Relaxed structures from a DFT study of these cases:
- the reaction Hf(OCH3)* + F* + CH3OH(g) → Hf(OCH3)2* + HF(g) at a top Hf atom (originally bonded to already come out onto the surface, 6.3 Å from its site, and has 6 F) on fluorinated monoclinic HfO2(-111), with 18.3 F per nm²
- the reaction Hf(OCH3)2* + 2 F* → Hf vacancy + HfF2(OCH3)2(g) at a top Hf atom (originally bonded to already come out onto the surface, 6.3 Å from its site, and has 6 F) on fluorinated monoclinic HfO2(-111), with 18.3 F per nm²
- the reaction Hf* + 4 F* → Hf vacancy + HfF4(g) at a top Hf atom (originally bonded to already come out onto the surface, 6.3 Å from its site, and has 6 F) on fluorinated monoclinic HfO2(-111), with 18.3 F per nm²
- the reaction Hf* + 4 F* + 2 CH3OH(g) → Hf vacancy + HfF2(OCH3)2(g) + 2 HF(g) at a top Hf atom (originally bonded to already come out onto the surface, 6.3 Å from its site, and has 6 F) on fluorinated monoclinic HfO2(-111), with 18.3 F per nm²
- the reaction Hf(OCH3)* + F* + Si(CH3)3(OCH3)(g) → Hf(OCH3)2* + SiF(CH3)3(g) at a top Hf atom (originally bonded to already come out onto the surface, 6.3 Å from its site, and has 6 F) on fluorinated monoclinic HfO2(-111), with 18.3 F per nm²
- the reaction Hf* + 4 F* + 2 Si(CH3)3(OCH3)(g) → Hf vacancy + HfF2(OCH3)2(g) + 2 SiF(CH3)3(g) at a top Hf atom (originally bonded to already come out onto the surface, 6.3 Å from its site, and has 6 F) on fluorinated monoclinic HfO2(-111), with 18.3 F per nm²
- a top Hf atom (originally bonded to already come out onto the surface, 6.3 Å from its site, and has 6 F) carrying 1 OCH3 (the surface has 1 F fewer) on fluorinated monoclinic HfO2(-111), with 18.3 F per nm²
- a top Hf atom (originally bonded to already come out onto the surface, 6.3 Å from its site, and has 6 F) carrying 2 OCH3 (the surface has 2 F fewer) on fluorinated monoclinic HfO2(-111), with 18.3 F per nm²

They can include metastable forms and reference structures, such as a clean host or a free molecule. Learned potentials proposed many of the starting structures, and made any amorphous part.

A slab (C2F46H6Hf36O50), relaxed in r2SCAN+rVV10 with the first 48 atoms held:
140
Lattice="11.8704 0 0 -4.9449 11.0328 0 0 0 30" pbc="T T F"
F 9.338 1.95 6.002
F 3.736 5.632 6
F -1.868 9.308 6
F 6.496 1.331 6.55
F 0.893 5.012 6.549
F 7.156 8.689 6.55
F 2.478 2.904 6.79
F 8.741 6.584 6.793
F 3.136 10.257 6.793
F -0.059 2.375 6.91
F 6.208 6.051 6.912
F 0.603 9.726 6.913
F 7.902 3.656 7.112
F 2.297 7.333 7.113
F -3.308 11.009 7.113
F 10.588 0.273 7.436
F 4.982 3.952 7.436
F -0.624 7.63 7.437
O 4.238 0.622 7.831
Hf 9.644 2.478 7.787
O -1.368 4.301 7.831
Hf 4.039 6.155 7.787
O 4.898 7.978 7.832
Hf -1.566 9.832 7.787
Hf 6.326 0.195 8.047
Hf 0.721 3.875 8.045
Hf 6.986 7.552 8.046
Hf 3.796 2.488 8.232
Hf -1.809 6.166 8.234
Hf 4.457 9.844 8.233
F 8.348 0.873 8.5
F 2.743 4.551 8.499
F -2.862 8.229 8.502
Hf 0.484 0.349 8.714
Hf 6.749 4.027 8.713
Hf 1.143 7.705 8.713
F 1.806 2.053 8.871
O 5.873 2.157 8.941
F 8.072 5.729 8.873
O 0.267 5.835 8.941
F 2.467 9.407 8.875
O 6.533 9.512 8.942
O -0.677 2.062 9.205
O 5.588 5.74 9.205
O -0.017 9.419 9.206
O 8.494 3.226 9.455
O 2.889 6.904 9.455
O -2.716 10.583 9.456
O 3.81 2.922 10.168
O -1.795 6.582 10.17
O 4.47 10.266 10.172
O 6.601 0.21 10.486
O 1 3.879 10.485
O 7.266 7.548 10.492
O 0.209 0.246 10.818
O 6.478 3.934 10.818
O 0.873 7.609 10.815
Hf 5.49 1.98 11.096
Hf -0.087 5.646 11.079
Hf 6.155 9.329 11.102
O 4.199 0.42 11.244
Hf -0.293 2.308 11.305
O -1.388 4.096 11.277
Hf 5.979 5.985 11.326
O 4.874 7.77 11.259
Hf 0.365 9.675 11.3
O 9.625 1.686 11.532
Hf 8.533 3.484 11.501
Hf 2.93 7.155 11.512
Hf -2.68 10.833 11.507
O 4.033 5.363 11.561
O -1.581 9.034 11.56
Hf 8.355 0.123 11.713
Hf 2.745 3.795 11.727
Hf -2.869 7.458 11.711
O 1.75 1.848 11.988
O 8.035 5.511 12.03
O 2.412 9.219 11.984
O 7.237 1.917 12.34
O 1.646 5.587 12.342
O -3.969 9.247 12.347
O 4.415 2.839 12.639
O -1.158 6.531 12.614
O 5.102 10.216 12.646
O -0.29 2.52 13.371
O 6.048 6.28 13.381
O 0.424 10.011 13.351
O 2.62 0.013 13.606
O 8.887 3.666 13.602
O 3.321 7.45 13.584
O 2.334 3.62 13.869
O -3.203 7.28 13.859
F 0.828 7.467 13.884
O 3.043 11 13.866
F 6.352 3.748 14.017
F 0.16 -0.001 14.054
Hf 1.438 1.747 14.118
Hf 2.155 9.144 14.087
Hf 7.756 5.39 14.178
F -0.103 4.901 14.305
F 5.501 1.345 14.447
F 6.176 8.666 14.434
Hf -1.135 6.988 14.531
Hf 7.602 1.99 14.61
Hf 4.349 3.329 14.609
Hf -3.588 9.254 14.621
Hf 5.079 10.678 14.628
Hf 1.919 5.631 14.714
O 3.975 5.243 14.872
O -1.535 8.862 14.92
O 9.6 1.531 14.997
Hf 4.857 7.041 15.034
Hf -0.733 10.719 15.044
Hf -1.391 3.336 15.091
F 3.205 1.781 15.361
F -2.294 5.556 15.374
F 3.884 9.194 15.384
F 6.596 5.905 15.735
F 1.022 9.573 15.696
O 0.349 2.221 15.769
O 8.189 3.619 15.832
F 2.646 7.153 15.854
F -2.933 10.716 15.89
F 0.189 6.569 15.976
F 7.287 1.048 16.238
F 8.002 8.24 16.206
F 5.295 3.141 16.272
F 1.825 4.523 16.257
F 6.101 10.442 16.252
F 4.428 0.107 16.872
F -1.187 3.899 16.899
F 5.048 7.452 16.868
H 1.61 1.471 17.248
C 0.662 1.996 17.176
C 7.957 3.765 17.26
H 6.899 3.925 17.432
H -0.126 1.378 17.6
H 8.54 4.611 17.613
H 0.715 2.957 17.671
H 8.281 2.856 17.764

A slab (C2F46H6Hf36O50), relaxed in r2SCAN+rVV10 with the first 48 atoms held:
140
Lattice="11.8704 0 0 -4.9449 11.0328 0 0 0 30" pbc="T T F"
F 9.338 1.95 6.002
F 3.736 5.632 6
F -1.868 9.308 6
F 6.496 1.331 6.55
F 0.893 5.012 6.549
F 7.156 8.689 6.55
F 2.478 2.904 6.79
F 8.741 6.584 6.793
F 3.136 10.257 6.793
F -0.059 2.375 6.91
F 6.208 6.051 6.912
F 0.603 9.726 6.913
F 7.902 3.656 7.112
F 2.297 7.333 7.113
F -3.308 11.009 7.113
F 10.588 0.273 7.436
F 4.982 3.952 7.436
F -0.624 7.63 7.437
O 4.238 0.622 7.831
Hf 9.644 2.478 7.787
O -1.368 4.301 7.831
Hf 4.039 6.155 7.787
O 4.898 7.978 7.832
Hf -1.566 9.832 7.787
Hf 6.326 0.195 8.047
Hf 0.721 3.875 8.045
Hf 6.986 7.552 8.046
Hf 3.796 2.488 8.232
Hf -1.809 6.166 8.234
Hf 4.457 9.844 8.233
F 8.348 0.873 8.5
F 2.743 4.551 8.499
F -2.862 8.229 8.502
Hf 0.484 0.349 8.714
Hf 6.749 4.027 8.713
Hf 1.143 7.705 8.713
F 1.806 2.053 8.871
O 5.873 2.157 8.941
F 8.072 5.729 8.873
O 0.267 5.835 8.941
F 2.467 9.407 8.875
O 6.533 9.512 8.942
O -0.677 2.062 9.205
O 5.588 5.74 9.205
O -0.017 9.419 9.206
O 8.494 3.226 9.455
O 2.889 6.904 9.455
O -2.716 10.583 9.456
O 3.809 2.923 10.168
O -1.796 6.585 10.172
O 4.471 10.262 10.169
O 6.598 0.208 10.479
O 0.997 3.884 10.485
O 7.267 7.542 10.49
O 0.207 0.246 10.817
O 6.479 3.932 10.817
O 0.873 7.61 10.814
Hf 5.485 1.981 11.097
Hf -0.093 5.65 11.082
Hf 6.168 9.322 11.088
O 4.2 0.419 11.247
Hf -0.292 2.311 11.304
O -1.391 4.097 11.275
Hf 5.98 5.979 11.322
O 4.88 7.769 11.266
Hf 0.364 9.673 11.301
O 9.625 1.681 11.535
Hf 8.533 3.48 11.5
Hf 2.93 7.157 11.511
Hf -2.682 10.831 11.516
O 4.029 5.366 11.551
O -1.576 9.035 11.563
Hf 8.344 0.122 11.699
Hf 2.744 3.801 11.726
Hf -2.87 7.466 11.724
O 1.749 1.855 11.979
O 8.039 5.506 12.032
O 2.413 9.219 11.988
O 7.233 1.911 12.336
O 1.643 5.593 12.346
O -3.964 9.246 12.338
O 4.418 2.848 12.641
O -1.165 6.535 12.622
O 5.095 10.214 12.627
O -0.286 2.542 13.369
O 6.031 6.222 13.379
O 0.434 10.01 13.357
O 2.639 0.043 13.604
O 8.889 3.646 13.605
O 3.33 7.452 13.582
F 0.174 0.03 13.926
O 2.337 3.631 13.868
O -3.227 7.283 13.867
F 0.822 7.471 13.887
O 3.059 10.995 13.856
F 6.366 3.721 14.046
Hf 1.45 1.759 14.108
Hf 2.162 9.141 14.1
Hf 7.759 5.379 14.172
F -0.109 4.909 14.315
F 6.171 8.599 14.328
F 5.506 1.349 14.456
Hf -1.153 7.002 14.539
Hf 7.618 1.966 14.608
Hf 4.353 3.33 14.617
Hf 5.121 10.664 14.567
Hf 1.905 5.638 14.716
Hf -3.651 9.258 14.7
O 3.957 5.241 14.898
O -1.568 8.872 14.922
O 9.63 1.492 15.016
Hf 4.859 7.021 15.02
Hf -0.737 10.716 15.032
Hf -1.387 3.325 15.091
F 3.199 1.796 15.37
F -2.302 5.552 15.371
F 3.929 9.218 15.382
F 6.595 5.882 15.733
F 1.021 9.563 15.699
O 0.35 2.195 15.766
O 8.226 3.58 15.842
F 2.634 7.187 15.838
F -2.916 10.726 15.898
F 0.171 6.591 15.982
F 6.389 10.273 16.045
F 7.29 1.033 16.237
F 8.033 8.158 16.235
F 5.276 3.155 16.294
F 1.794 4.536 16.261
F 5.072 7.476 16.843
F 4.435 0.117 16.858
F -1.157 3.912 16.889
H 1.614 1.462 17.25
C 0.659 1.972 17.171
C 7.991 3.711 17.27
H 6.928 3.831 17.442
H -0.122 1.342 17.594
H 8.544 4.577 17.625
H 0.693 2.932 17.671
H 8.348 2.813 17.772

A slab (C2F46H6Hf36O50), relaxed in r2SCAN+rVV10 with the first 48 atoms held:
140
Lattice="11.8704 0 0 -4.9449 11.0328 0 0 0 30" pbc="T T F"
F 9.338 1.95 6.002
F 3.736 5.632 6
F -1.868 9.308 6
F 6.496 1.331 6.55
F 0.893 5.012 6.549
F 7.156 8.689 6.55
F 2.478 2.904 6.79
F 8.741 6.584 6.793
F 3.136 10.257 6.793
F -0.059 2.375 6.91
F 6.208 6.051 6.912
F 0.603 9.726 6.913
F 7.902 3.656 7.112
F 2.297 7.333 7.113
F -3.308 11.009 7.113
F 10.588 0.273 7.436
F 4.982 3.952 7.436
F -0.624 7.63 7.437
O 4.238 0.622 7.831
Hf 9.644 2.478 7.787
O -1.368 4.301 7.831
Hf 4.039 6.155 7.787
O 4.898 7.978 7.832
Hf -1.566 9.832 7.787
Hf 6.326 0.195 8.047
Hf 0.721 3.875 8.045
Hf 6.986 7.552 8.046
Hf 3.796 2.488 8.232
Hf -1.809 6.166 8.234
Hf 4.457 9.844 8.233
F 8.348 0.873 8.5
F 2.743 4.551 8.499
F -2.862 8.229 8.502
Hf 0.484 0.349 8.714
Hf 6.749 4.027 8.713
Hf 1.143 7.705 8.713
F 1.806 2.053 8.871
O 5.873 2.157 8.941
F 8.072 5.729 8.873
O 0.267 5.835 8.941
F 2.467 9.407 8.875
O 6.533 9.512 8.942
O -0.677 2.062 9.205
O 5.588 5.74 9.205
O -0.017 9.419 9.206
O 8.494 3.226 9.455
O 2.889 6.904 9.455
O -2.716 10.583 9.456
O 3.809 2.923 10.169
O -1.796 6.585 10.172
O 4.471 10.263 10.169
O 6.598 0.209 10.478
O 0.997 3.885 10.485
O 7.267 7.542 10.489
O 0.208 0.246 10.817
O 6.479 3.933 10.818
O 0.873 7.61 10.815
Hf 5.485 1.981 11.097
Hf -0.093 5.651 11.082
Hf 6.168 9.322 11.089
O 4.2 0.419 11.247
Hf -0.292 2.311 11.304
O -1.391 4.097 11.275
Hf 5.98 5.979 11.322
O 4.88 7.769 11.266
Hf 0.364 9.673 11.302
O 9.625 1.681 11.535
Hf 8.533 3.48 11.499
Hf 2.93 7.157 11.511
Hf -2.682 10.831 11.516
O 4.029 5.366 11.551
O -1.576 9.035 11.563
Hf 8.344 0.122 11.698
Hf 2.744 3.801 11.727
Hf -2.87 7.466 11.723
O 1.749 1.855 11.98
O 8.04 5.506 12.033
O 2.412 9.219 11.988
O 7.233 1.911 12.336
O 1.644 5.593 12.346
O -3.964 9.246 12.336
O 4.418 2.847 12.642
O -1.165 6.535 12.622
O 5.095 10.214 12.627
O -0.287 2.541 13.369
O 6.032 6.222 13.379
O 0.434 10.01 13.357
O 2.64 0.043 13.604
O 8.889 3.644 13.604
O 3.333 7.455 13.58
F 0.174 0.028 13.928
O 2.336 3.63 13.869
O -3.227 7.283 13.868
F 0.823 7.471 13.888
O 3.059 10.995 13.857
F 6.365 3.721 14.046
Hf 1.45 1.758 14.108
Hf 2.163 9.141 14.1
Hf 7.76 5.378 14.172
F -0.108 4.908 14.314
F 6.172 8.599 14.329
F 5.506 1.349 14.457
Hf -1.153 7.002 14.538
Hf 7.618 1.966 14.607
Hf 4.354 3.33 14.618
Hf 5.121 10.664 14.567
Hf 1.903 5.635 14.72
Hf -3.651 9.256 14.702
O 3.955 5.241 14.899
O -1.569 8.873 14.924
O 9.63 1.492 15.017
Hf 4.859 7.021 15.018
Hf -0.738 10.716 15.033
Hf -1.386 3.325 15.09
F 3.201 1.795 15.37
F -2.299 5.551 15.369
F 3.929 9.218 15.383
F 6.596 5.882 15.732
F 1.021 9.565 15.699
O 0.352 2.195 15.766
O 8.225 3.583 15.841
F 2.632 7.187 15.836
F -2.918 10.727 15.898
F 0.171 6.589 15.982
F 6.386 10.274 16.047
F 7.291 1.036 16.238
F 8.032 8.158 16.238
F 5.274 3.156 16.296
F 1.792 4.534 16.265
F 5.07 7.473 16.843
F 4.431 0.112 16.861
F -1.157 3.912 16.889
H 1.625 1.476 17.249
C 0.661 1.969 17.171
C 7.99 3.718 17.268
H 6.928 3.845 17.439
H -0.109 1.322 17.586
H 8.549 4.581 17.622
H 0.676 2.927 17.676
H 8.341 2.819 17.772

A slab (C2F46H6Hf36O50), relaxed in r2SCAN+rVV10 with the first 48 atoms held:
140
Lattice="11.8704 0 0 -4.9449 11.0328 0 0 0 30" pbc="T T F"
F 9.338 1.95 6.002
F 3.736 5.632 6
F -1.868 9.308 6
F 6.496 1.331 6.55
F 0.893 5.012 6.549
F 7.156 8.689 6.55
F 2.478 2.904 6.79
F 8.741 6.584 6.793
F 3.136 10.257 6.793
F -0.059 2.375 6.91
F 6.208 6.051 6.912
F 0.603 9.726 6.913
F 7.902 3.656 7.112
F 2.297 7.333 7.113
F -3.308 11.009 7.113
F 10.588 0.273 7.436
F 4.982 3.952 7.436
F -0.624 7.63 7.437
O 4.238 0.622 7.831
Hf 9.644 2.478 7.787
O -1.368 4.301 7.831
Hf 4.039 6.155 7.787
O 4.898 7.978 7.832
Hf -1.566 9.832 7.787
Hf 6.326 0.195 8.047
Hf 0.721 3.875 8.045
Hf 6.986 7.552 8.046
Hf 3.796 2.488 8.232
Hf -1.809 6.166 8.234
Hf 4.457 9.844 8.233
F 8.348 0.873 8.5
F 2.743 4.551 8.499
F -2.862 8.229 8.502
Hf 0.484 0.349 8.714
Hf 6.749 4.027 8.713
Hf 1.143 7.705 8.713
F 1.806 2.053 8.871
O 5.873 2.157 8.941
F 8.072 5.729 8.873
O 0.267 5.835 8.941
F 2.467 9.407 8.875
O 6.533 9.512 8.942
O -0.677 2.062 9.205
O 5.588 5.74 9.205
O -0.017 9.419 9.206
O 8.494 3.226 9.455
O 2.889 6.904 9.455
O -2.716 10.583 9.456
O 3.811 2.924 10.167
O -1.797 6.587 10.174
O 4.471 10.26 10.171
O 6.6 0.207 10.479
O 0.998 3.887 10.488
O 7.267 7.541 10.489
O 0.209 0.246 10.817
O 6.479 3.932 10.819
O 0.874 7.61 10.815
Hf 5.486 1.979 11.098
Hf -0.096 5.653 11.084
Hf 6.172 9.322 11.089
O 4.202 0.416 11.245
Hf -0.296 2.313 11.302
O -1.395 4.1 11.272
Hf 5.982 5.98 11.321
O 4.882 7.77 11.274
Hf 0.366 9.673 11.303
O 9.622 1.683 11.53
Hf 8.532 3.481 11.502
O 4.029 5.368 11.547
Hf 2.931 7.16 11.511
Hf -2.68 10.817 11.511
O -1.573 9.031 11.559
Hf 8.346 0.122 11.698
Hf 2.751 3.808 11.72
Hf -2.873 7.466 11.732
O 1.758 1.85 11.97
O 8.039 5.51 12.034
O 2.413 9.219 11.989
O 7.233 1.907 12.338
O 1.646 5.598 12.348
O -3.963 9.244 12.336
O 4.417 2.843 12.642
O -1.166 6.54 12.627
O 5.101 10.218 12.629
O -0.278 2.543 13.35
O 6.023 6.206 13.38
O 0.43 10.007 13.36
O 2.647 0.046 13.596
O 8.874 3.644 13.607
O 3.326 7.453 13.587
F 0.182 0.038 13.936
O 2.338 3.626 13.856
O -3.232 7.28 13.882
F 0.82 7.467 13.905
O 3.064 10.989 13.858
Hf 1.476 1.754 14.054
F 6.36 3.71 14.058
Hf 2.16 9.143 14.101
Hf 7.756 5.373 14.174
F -0.106 4.905 14.303
F 6.171 8.578 14.317
F 5.511 1.347 14.47
Hf -1.16 7.002 14.545
Hf 7.635 1.963 14.605
Hf 4.355 3.321 14.626
Hf 5.128 10.654 14.567
Hf 1.9 5.63 14.712
Hf -3.667 9.253 14.753
O 3.948 5.231 14.901
O -1.575 8.872 14.937
O 9.655 1.484 15.004
Hf 4.853 7.011 15.019
Hf -0.743 10.715 15.044
Hf -1.376 3.332 15.113
F 3.189 1.793 15.365
F -2.294 5.536 15.373
F 3.93 9.213 15.387
F 0.372 2.131 15.695
F 6.591 5.877 15.735
F 1.02 9.559 15.703
O 8.219 3.578 15.844
F 2.63 7.164 15.849
F -2.906 10.733 15.912
F 0.157 6.573 15.996
F 6.433 10.222 16.022
F 7.311 1.033 16.238
F 1.76 4.49 16.232
F 5.255 3.159 16.313
F 8.051 8.126 16.269
F 5.073 7.473 16.841
F 4.452 0.12 16.864
O -1.09 3.774 16.923
C 7.98 3.712 17.268
H 6.914 3.816 17.438
H 8.516 4.591 17.619
H 8.352 2.824 17.776
H 0.413 2.995 18.098
C -0.383 3.741 18.138
H 0.06 4.721 18.324
H -1.074 3.497 18.948

A slab (C2F46H6Hf36O50), relaxed in r2SCAN+rVV10 with the first 48 atoms held:
140
Lattice="11.8704 0 0 -4.9449 11.0328 0 0 0 30" pbc="T T F"
F 9.338 1.95 6.002
F 3.736 5.632 6
F -1.868 9.308 6
F 6.496 1.331 6.55
F 0.893 5.012 6.549
F 7.156 8.689 6.55
F 2.478 2.904 6.79
F 8.741 6.584 6.793
F 3.136 10.257 6.793
F -0.059 2.375 6.91
F 6.208 6.051 6.912
F 0.603 9.726 6.913
F 7.902 3.656 7.112
F 2.297 7.333 7.113
F -3.308 11.009 7.113
F 10.588 0.273 7.436
F 4.982 3.952 7.436
F -0.624 7.63 7.437
O 4.238 0.622 7.831
Hf 9.644 2.478 7.787
O -1.368 4.301 7.831
Hf 4.039 6.155 7.787
O 4.898 7.978 7.832
Hf -1.566 9.832 7.787
Hf 6.326 0.195 8.047
Hf 0.721 3.875 8.045
Hf 6.986 7.552 8.046
Hf 3.796 2.488 8.232
Hf -1.809 6.166 8.234
Hf 4.457 9.844 8.233
F 8.348 0.873 8.5
F 2.743 4.551 8.499
F -2.862 8.229 8.502
Hf 0.484 0.349 8.714
Hf 6.749 4.027 8.713
Hf 1.143 7.705 8.713
F 1.806 2.053 8.871
O 5.873 2.157 8.941
F 8.072 5.729 8.873
O 0.267 5.835 8.941
F 2.467 9.407 8.875
O 6.533 9.512 8.942
O -0.677 2.062 9.205
O 5.588 5.74 9.205
O -0.017 9.419 9.206
O 8.494 3.226 9.455
O 2.889 6.904 9.455
O -2.716 10.583 9.456
O 3.801 2.914 10.179
O -1.796 6.579 10.187
O 4.482 10.296 10.163
O 6.605 0.189 10.481
O 1.011 3.884 10.528
O 7.269 7.555 10.509
O 0.212 0.263 10.808
O 6.479 3.947 10.814
O 0.881 7.617 10.82
Hf 5.487 1.984 11.108
Hf -0.13 5.661 11.127
Hf 6.167 9.329 11.094
O 4.2 0.419 11.225
O 4.859 7.782 11.224
Hf -0.263 2.31 11.261
O -1.387 4.077 11.27
Hf 5.976 5.992 11.299
Hf 0.364 9.682 11.304
Hf 8.54 3.497 11.523
Hf 2.939 7.167 11.464
Hf -2.675 10.858 11.512
O 9.672 1.689 11.621
O 4.014 5.369 11.566
O -1.567 9.036 11.561
Hf 8.369 0.122 11.709
Hf 2.791 3.74 11.788
Hf -2.827 7.459 11.771
O 8.012 5.54 12.014
O 2.438 9.216 12.011
O 1.745 1.849 12.055
O 7.242 1.902 12.273
O -3.965 9.273 12.317
O 1.638 5.614 12.35
O 5.072 10.161 12.631
O 4.477 2.826 12.677
O -1.16 6.469 12.702
F -0.175 2.679 13.335
O 5.961 6.325 13.353
O 0.452 10.056 13.351
O 8.733 3.661 13.604
O 3.245 7.338 13.595
O -2.299 10.966 13.573
O 8.045 0.031 13.922
O 2.414 3.694 13.937
O -3.242 7.343 13.894
Hf 7.692 5.383 14.108
F 0.749 7.525 14.107
Hf 2.131 9.167 14.084
O 0.145 0.106 14.19
Hf 1.436 1.67 14.269
Hf 2.065 5.706 14.407
F 6.195 8.717 14.42
Hf 7.704 2.117 14.46
O 6.449 3.785 14.474
Hf -3.541 9.398 14.485
Hf 5.178 10.709 14.592
F 5.686 1.328 14.655
Hf 4.523 3.367 14.764
F 0.159 5.223 14.826
Hf -1.258 6.894 14.779
F 9.766 1.62 14.851
O -1.555 8.882 14.932
Hf 4.901 7.062 15.007
F 3.354 1.684 15.149
O 4.004 5.287 15.062
Hf -0.706 10.709 15.094
F 3.915 9.096 15.235
F 9.287 5.482 15.461
F 6.647 6.145 15.727
F 1.136 9.73 15.723
F 0.819 2.428 15.893
F 2.455 7.042 15.891
F -2.888 10.864 15.853
F 7.698 2.051 16.349
F 7.79 8.648 16.277
F -0.539 6.99 16.54
F 5.727 10.375 16.484
F 4.77 3.142 16.63
F 5.186 7.741 16.849
F 4.411 0.045 16.934
Hf 6.573 9.021 18.114
H 1.503 1.286 18.332
O -4.15 10.418 18.632
H 7.763 5.458 18.682
H 2.711 0.092 18.848
O 7.291 7.445 18.864
C 1.677 0.419 18.975
F 4.992 9.372 19.117
H -2.776 6.519 19.203
C 8.02 6.331 19.29
H 1.516 0.713 20.014
H 7.786 6.106 20.333

A slab (C2F46H6Hf36O50), relaxed in r2SCAN+rVV10 with the first 48 atoms held:
140
Lattice="11.8704 0 0 -4.9449 11.0328 0 0 0 30" pbc="T T F"
F 9.338 1.95 6.002
F 3.736 5.632 6
F -1.868 9.308 6
F 6.496 1.331 6.55
F 0.893 5.012 6.549
F 7.156 8.689 6.55
F 2.478 2.904 6.79
F 8.741 6.584 6.793
F 3.136 10.257 6.793
F -0.059 2.375 6.91
F 6.208 6.051 6.912
F 0.603 9.726 6.913
F 7.902 3.656 7.112
F 2.297 7.333 7.113
F -3.308 11.009 7.113
F 10.588 0.273 7.436
F 4.982 3.952 7.436
F -0.624 7.63 7.437
O 4.238 0.622 7.831
Hf 9.644 2.478 7.787
O -1.368 4.301 7.831
Hf 4.039 6.155 7.787
O 4.898 7.978 7.832
Hf -1.566 9.832 7.787
Hf 6.326 0.195 8.047
Hf 0.721 3.875 8.045
Hf 6.986 7.552 8.046
Hf 3.796 2.488 8.232
Hf -1.809 6.166 8.234
Hf 4.457 9.844 8.233
F 8.348 0.873 8.5
F 2.743 4.551 8.499
F -2.862 8.229 8.502
Hf 0.484 0.349 8.714
Hf 6.749 4.027 8.713
Hf 1.143 7.705 8.713
F 1.806 2.053 8.871
O 5.873 2.157 8.941
F 8.072 5.729 8.873
O 0.267 5.835 8.941
F 2.467 9.407 8.875
O 6.533 9.512 8.942
O -0.677 2.062 9.205
O 5.588 5.74 9.205
O -0.017 9.419 9.206
O 8.494 3.226 9.455
O 2.889 6.904 9.455
O -2.716 10.583 9.456
O 3.794 2.901 10.182
O -1.785 6.59 10.177
O 4.48 10.304 10.166
O 6.605 0.184 10.493
O 1.014 3.873 10.525
O 7.268 7.566 10.492
O 0.22 0.272 10.805
O 6.477 3.943 10.816
O 0.881 7.618 10.823
Hf 5.482 1.981 11.11
Hf -0.111 5.654 11.109
Hf 6.157 9.343 11.109
O 4.856 7.787 11.202
O 4.204 0.413 11.252
Hf -0.278 2.307 11.253
O -1.384 4.081 11.262
Hf 5.976 6.002 11.287
Hf 0.38 9.681 11.327
Hf 8.54 3.498 11.513
Hf 2.937 7.176 11.476
Hf -2.671 10.836 11.512
O 9.669 1.692 11.623
O 4.017 5.373 11.558
O -1.562 9.036 11.573
Hf 8.375 0.101 11.734
Hf -2.855 7.477 11.73
Hf 2.799 3.766 11.787
O 8.03 5.547 11.976
O 2.437 9.215 12.036
O 1.741 1.834 12.086
O 7.235 1.893 12.281
O -3.964 9.29 12.317
O 1.633 5.608 12.352
O 5.09 10.165 12.645
O 4.475 2.841 12.681
O -1.185 6.463 12.671
F -0.176 2.676 13.332
O 6.007 6.365 13.31
O 0.461 10.025 13.384
O 8.705 3.671 13.581
O 3.26 7.357 13.581
O -2.268 11.006 13.603
O 8.038 0.024 13.94
O 2.399 3.686 13.911
O -3.21 7.368 13.853
F 0.695 7.474 14.044
Hf 7.663 5.394 14.067
Hf 2.147 9.127 14.147
O 0.181 0.151 14.24
Hf 1.481 1.679 14.191
Hf 7.669 2.116 14.425
O 6.438 3.798 14.494
Hf 2.094 5.734 14.454
F 6.247 8.777 14.52
F 5.615 1.351 14.624
Hf -1.296 6.92 14.646
Hf -3.538 9.399 14.581
Hf 5.183 10.786 14.645
F 0.008 5.087 14.658
F 9.739 1.708 14.796
Hf 4.495 3.409 14.768
O 4.043 5.351 14.929
Hf 4.946 7.136 15.043
O -1.476 8.861 14.997
Hf -0.691 10.739 15.109
F 3.983 9.124 15.243
F 3.29 1.748 15.25
F 9.287 5.477 15.381
F 6.705 6.217 15.697
F 2.307 7.364 15.756
F 1.144 9.774 15.761
F 0.617 2.613 15.857
F -2.841 10.854 15.906
F 7.613 1.865 16.307
F 1.883 4.854 16.296
F 8.028 8.513 16.252
F 5.598 10.655 16.502
F 4.775 3.226 16.636
O -0.531 6.427 16.591
Hf -0.117 4.361 16.84
F 4.809 7.316 16.912
F 4.431 0.069 16.958
O 10.138 3.562 17.372
H 0.09 8.128 17.61
C -0.667 7.351 17.709
H -1.666 7.789 17.702
H 9.338 1.849 18.179
H 8.332 3.301 18.318
C 9.352 2.923 18.363
F 0.565 4.48 18.585
H -0.51 6.808 18.64
H 9.783 3.126 19.346
